Relaxed structures: amorphous Co69Nb17Si14

A learned potential made each cell by melting and quenching, and DFT then relaxed it at 0 K.

A cell of the glass, with its volume free (Co69Nb17Si14), relaxed in r2SCAN:
100
Lattice="10.6348 0 0 0 10.6348 0 0 0 10.6348" pbc="T T T"
Co 7.991 1.433 0.105
Co 8.932 9.483 0.12
Si 6.677 10.147 0.198
Co 2.037 7.924 0.307
Co 4.464 0.34 0.546
Co 10.206 7.287 0.468
Si 3.244 4.146 0.586
Si 5.753 2.357 0.672
Co 9.987 4.862 0.722
Co 5.651 7.156 1.05
Co 0.415 9.557 0.979
Co 1.186 1.225 1.092
Co 1.585 5.722 1.127
Co 9.865 2.632 1.154
Co 5.374 4.603 1.156
Nb 7.861 6.194 1.613
Co 3.239 2.121 1.72
Co 7.634 3.2 2.076
Si 5.102 9.225 2.116
Co 6.495 0.743 2.16
Co 1.268 3.654 2.243
Co 7.361 8.886 2.18
Nb 8.956 0.501 2.317
Nb 3.585 6.827 2.285
Nb 2.528 10.053 2.276
Si 9.547 8.39 2.427
Co 1.246 7.797 2.572
Co 5.208 2.683 2.936
Nb 10.377 5.804 2.985
Co 3.381 4.459 3.194
Co 4.394 0.388 3.296
Co 0.258 10.02 3.321
Co 0.863 1.625 3.353
Si 9.674 3.042 3.447
Nb 6.037 5.083 3.461
Co 5.733 7.556 3.602
Co 8.278 7.253 3.973
Co 8.334 4.737 4.124
Co 3.509 8.634 4.221
Nb 3.035 2.186 4.359
Nb 7.31 2.242 4.373
Co 8.795 9.585 4.523
Nb 6.332 9.838 4.471
Co 0.924 3.962 4.622
Co 0.211 8.157 4.697
Co 9.802 1.134 4.934
Nb 1.925 6.323 4.931
Co 4.34 6.088 5.079
Co 1.52 10.551 5.1
Co 5.226 1.421 5.21
Co 4.951 3.694 5.233
Co 10.132 5.797 5.432
Co 6.77 6.746 5.63
Co 3.704 10.497 5.92
Si 6.973 4.508 5.95
Co 1.205 2.021 6.052
Co 2.914 4.228 6.093
Nb 9.363 3.415 6.241
Si 9.018 7.584 6.163
Si 8.044 0.633 6.339
Si 2.19 8.713 6.339
Nb 4.923 8.214 6.477
Co 7.461 9.033 6.748
Nb 10.271 9.77 6.854
Co 6.335 2.569 7.021
Co 5.852 0.176 7.073
Co 0.894 4.684 7.107
Co 0.591 7.282 7.127
Co 5.109 5.138 7.32
Nb 3.909 2.151 7.362
Co 3.002 6.303 7.387
Co 9.929 1.441 7.524
Co 9.37 5.749 7.627
Co 1.807 0.255 7.781
Co 7.075 6.87 7.929
Co 7.399 4.43 8.196
Si 1.333 2.554 8.262
Si 7.896 2.087 8.532
Co 4.037 10.344 8.548
Co 9.121 8.048 8.586
Co 2.665 8.283 8.604
Co 2.893 4.25 8.679
Co 8.153 10.398 8.7
Si 4.861 7.246 8.817
Co 6.057 9.184 8.756
Co 5.789 1.248 9.242
Nb 9.775 3.7 9.184
Co 0.48 8.953 9.246
Co 5.118 3.653 9.324
Nb 0.974 6.163 9.31
Nb 10.402 0.817 9.806
Co 3.049 1.835 9.807
Co 8.642 5.97 9.775
Co 6.233 5.696 9.869
Si 2.291 10.237 10.145
Co 7.342 7.919 10.23
Co 3.695 6.137 10.288
Co 1.257 3.38 10.476
Co 7.555 3.857 10.5
Co 4.216 8.708 10.616

A cell of the glass, with its volume free (Co69Nb17Si14), relaxed in r2SCAN:
100
Lattice="10.625 0 0 0 10.625 0 0 0 10.625" pbc="T T T"
Co 9.454 2.185 0.162
Co 2.882 2.992 0.251
Co 2.804 5.485 0.258
Nb 4.017 7.898 0.428
Co 6.818 0.943 0.491
Nb 8.416 6.456 0.613
Si 1.024 1.627 0.675
Nb 3.422 0.313 0.86
Co 0.738 3.874 0.853
Nb 0.519 6.396 0.877
Co 7.724 9.341 0.853
Co 1.716 8.689 0.992
Co 6.363 7.511 1.287
Si 9.393 0.28 1.359
Co 6.685 4.635 1.624
Si 4.769 5.699 1.624
Co 9.928 8.677 1.692
Si 7.815 2.528 1.767
Co 9.193 4.397 1.823
Nb 5.132 2.553 1.915
Co 5.556 9.812 1.969
Co 2.904 4.372 2.291
Co 0.979 10.543 2.28
Co 2.078 2.223 2.537
Co 2.865 6.787 2.5
Co 7.563 0.375 2.803
Co 3.239 9.247 2.902
Nb 10.133 2.279 3.049
Co 0.722 4.884 3.011
Co 9.573 6.527 3.136
Co 7.879 8.52 3.068
Co 7.351 6.125 3.347
Nb 0.993 8.141 3.402
Co 3.872 0.719 3.485
Nb 5.178 7.642 3.509
Co 4.968 4.827 3.742
Co 9.703 10.244 3.732
Si 7.103 3.799 3.8
Si 3.495 2.965 4.14
Si 5.781 10.307 4.196
Co 5.652 2.181 4.483
Si 2.705 5.473 4.469
Nb 1.51 0.797 4.592
Co 9.247 4.317 4.554
Co 8.029 1.684 4.678
Co 1.232 3.403 4.845
Co 3.031 7.749 4.92
Co 9.571 8.078 4.934
Co 0.427 5.999 5.027
Si 7.26 7.646 5.29
Co 7.83 9.897 5.265
Si 3.523 9.943 5.445
Co 6.696 5.402 5.532
Co 1.161 8.855 5.769
Co 9.967 2.181 5.898
Co 3.672 1.661 6.046
Co 4.746 3.879 5.959
Co 5.38 8.855 6.018
Co 10.211 10.402 6.039
Co 6.216 0.788 6.242
Co 8.91 6.121 6.299
Nb 4.521 6.364 6.326
Nb 7.526 3.354 6.61
Co 2.329 4.663 6.602
Co 1.497 2.263 6.992
Co 1.981 0.022 7.125
Si 8.396 0.699 7.114
Nb 1.362 6.75 7.135
Nb 10.369 4.293 7.164
Co 6.738 7.046 7.403
Co 3.116 8.441 7.353
Nb 9.016 8.484 7.351
Co 5.443 2.504 7.661
Co 6.847 9.598 7.756
Nb 4.406 0.16 8.045
Co 5.792 4.841 8.018
Co 10.605 0.813 8.176
Co 0.645 9.094 8.323
Co 9.029 2.559 8.413
Nb 3.371 3.438 8.401
Si 8.035 5.536 8.464
Si 5.088 8.131 8.477
Co 3.632 6.113 8.689
Co 6.861 1.155 8.784
Co 10.056 6.588 8.807
Co 2.294 1.161 9.233
Co 0.679 2.82 9.242
Co 1.375 5.008 9.161
Co 1.794 7.374 9.526
Co 7.53 8.081 9.494
Co 2.779 9.476 9.486
Co 8.685 10.476 9.51
Nb 7.154 3.48 9.943
Co 9.658 4.479 9.914
Co 5.917 6.318 9.885
Co 4.857 1.821 10.004
Si 9.82 8.429 10.074
Co 5.676 9.766 10.091
Co 4.796 4.317 10.389
Co 0.481 10.32 10.36

A cell of the glass, with its volume free (Co69Nb17Si14), relaxed in r2SCAN:
100
Lattice="10.6456 0 0 0 10.6456 0 0 0 10.6456" pbc="T T T"
Nb 9.665 1.995 0.088
Co 2.698 4.385 0.057
Co 10.004 8.486 0.104
Si 0.709 10.368 0.174
Co 1.425 1.893 0.482
Co 6.083 7.206 0.456
Co 7.508 0.613 0.796
Co 6.368 3.052 1.216
Co 5.808 9.629 1.18
Co 3.834 2.653 1.281
Co 2.057 6.382 1.276
Si 3.765 7.908 1.273
Nb 3.326 10.588 1.255
Co 8.465 3.963 1.366
Nb 0.551 4.181 1.363
Co 9.902 6.254 1.483
Nb 4.794 5.324 1.749
Nb 8.158 8.241 1.859
Co 9.516 10.494 1.946
Nb 0.825 8.346 2.139
Co 5.618 1.183 2.234
Co 1.277 0.34 2.428
Co 7.377 5.836 2.37
Co 2.682 4.541 2.576
Si 8.082 1.894 2.656
Si 2.062 2.433 2.744
Co 5.541 7.77 2.671
Co 10.354 2.157 2.914
Co 7.274 10.2 3.094
Co 4.685 3.215 3.434
Co 9.419 4.432 3.42
Co 0.91 5.908 3.456
Co 3.089 6.993 3.525
Co 3.618 1.033 3.55
Co 6.928 3.759 3.567
Si 5.064 9.909 3.565
Co 9.326 6.742 3.735
Co 2.596 9.372 3.833
Co 9.067 9.013 4.114
Co 5.538 5.852 4.19
Co 7.178 7.629 4.249
Si 0.307 10.252 4.225
Co 8.879 0.68 4.513
Co 1.123 3.787 4.536
Si 3.42 4.929 4.592
Co 0.497 7.891 4.812
Co 1.625 1.428 4.903
Nb 6.494 1.434 4.889
Co 4.797 8.005 4.9
Co 7.787 5.24 5.093
Nb 9.367 2.858 5.485
Co 10.17 5.499 5.533
Si 4.081 2.023 5.555
Co 5.418 3.998 5.6
Co 6.699 9.583 5.58
Co 3.97 10.26 5.588
Co 2.691 8.044 5.874
Co 1.795 5.873 5.963
Co 8.712 7.432 6.092
Co 1.311 9.963 6.227
Si 6.394 6.921 6.374
Co 3.126 3.784 6.527
Co 4.127 6.139 6.578
Nb 9.563 9.743 6.59
Co 7.215 3.172 6.741
Si 0.979 3.343 6.938
Co 7.967 0.911 7.137
Co 2.683 1.245 7.08
Co 0.38 7.443 7.074
Co 4.821 8.415 7.245
Nb 5.274 0.435 7.514
Co 7.267 9.099 7.743
Si 2.922 9.659 7.727
Co 4.972 2.79 7.783
Co 10.534 5.249 7.808
Nb 8.106 5.303 7.771
Co 5.546 4.959 7.987
Co 9.472 2.939 8.051
Co 2.499 7.432 8.116
Nb 0.487 1.009 8.257
Co 2.339 5.053 8.259
Co 9.186 7.849 8.487
Co 6.508 7.119 8.739
Co 0.682 9.123 8.686
Nb 2.891 2.546 9.095
Nb 7.27 2.702 9.226
Si 6.97 0.126 9.325
Co 0.697 3.616 9.427
Co 9.251 10.414 9.385
Co 2.685 0.194 9.551
Nb 4.78 9.113 9.643
Nb 4.014 6.298 9.696
Nb 0.677 6.454 9.843
Co 9.29 4.566 9.955
Si 4.954 3.725 10.107
Co 7.593 8.802 10.156
Co 5.134 1.224 10.306
Co 6.744 5.08 10.343
Si 8.435 6.625 10.363
Co 2.154 8.475 10.452

A cell of the glass, with its volume free (Co69Nb17Si14), relaxed in r2SCAN:
100
Lattice="10.6526 0 0 0 10.6526 0 0 0 10.6526" pbc="T T T"
Co 4.588 5.518 0.021
Co 2.712 3.503 0.24
Si 0.779 4.789 0.478
Co 5.711 7.639 0.614
Co 8.284 0.522 0.699
Co 7.927 6.222 0.771
Co 10.569 9.269 0.84
Co 9.291 2.63 0.902
Co 3.388 7.368 0.926
Co 6.304 10.071 0.917
Co 1.839 0.925 0.961
Co 4.422 0.934 1.424
Co 4.881 3.404 1.358
Co 1.076 7.034 1.521
Si 2.112 9.194 1.545
Co 6.773 2.01 1.558
Si 7.825 4.161 1.754
Co 0.795 3.036 1.932
Co 9.881 5.116 1.921
Co 5.933 5.4 2.037
Co 10.311 0.811 2.082
Nb 2.717 5.187 2.183
Si 9.503 7.401 2.173
Co 4.468 9.214 2.361
Co 8.651 9.537 2.425
Co 2.959 2.472 2.523
Nb 6.952 7.9 2.824
Si 4.566 6.905 2.936
Si 8.231 0.955 3.128
Co 6.198 10.55 3.206
Co 2.861 0 3.303
Co 5.097 1.961 3.415
Co 2.547 7.845 3.409
Nb 0.446 9.394 3.515
Co 6.597 3.67 3.615
Nb 9.48 3.208 3.662
Si 1.038 1.572 3.773
Co 4.213 4.13 3.839
Co 8.26 5.696 3.754
Nb 0.38 6.125 3.952
Co 1.606 4.011 4.25
Co 9.23 8.024 4.542
Co 5.159 8.431 4.61
Co 5.789 5.713 4.745
Co 9.769 0.849 4.925
Co 2.99 1.994 4.898
Co 7.698 9.808 4.914
Co 7.201 1.684 4.962
Nb 3.294 6.298 5.195
Nb 4.722 0.397 5.325
Si 7.234 7.289 5.428
Co 3.079 9.016 5.499
Co 1.48 0.083 5.586
Co 5.372 3.062 5.639
Co 7.668 4.137 5.613
Co 1.007 7.822 5.649
Co 9.991 4.461 5.677
Co 3.239 3.893 6.075
Si 10.125 9.539 6.08
Nb 0.675 2.657 6.34
Co 9.497 6.467 6.377
Co 1.484 5.44 6.579
Si 6.174 9.387 6.558
Si 8.605 1.944 6.721
Co 5.249 7.422 6.947
Co 7.077 5.694 7.177
Co 6.521 0.787 7.345
Co 2.218 1.22 7.509
Co 2.78 7.437 7.47
Co 1.422 9.357 7.488
Si 4.324 2.143 7.583
Nb 8.261 8.423 7.563
Co 10.32 0.619 7.684
Co 6.547 3.134 7.678
Co 8.757 4.072 7.757
Nb 4.694 5.133 7.753
Nb 3.912 9.953 7.835
Co 0.406 7.208 7.997
Co 2.417 3.65 8.229
Si 0.109 4.858 8.262
Co 8.765 6.3 8.807
Co 6.137 9.247 9.041
Co 10.244 9.165 9.04
Co 8.149 10.55 9.028
Co 8.492 2.175 9.212
Co 6.521 6.819 9.233
Co 4.283 7.513 9.203
Si 1.592 10.649 9.388
Co 4.621 3.459 9.491
Nb 2.313 5.863 9.459
Nb 0.658 2.559 9.577
Co 3.34 1.492 9.686
Nb 5.937 1.315 9.776
Nb 6.924 4.334 9.847
Co 1.788 8.336 9.886
Co 10.185 0.561 10.247
Co 9.42 4.455 10.165
Co 10.299 6.877 10.384
Nb 4.004 9.716 10.499
Nb 8.19 8.553 10.649
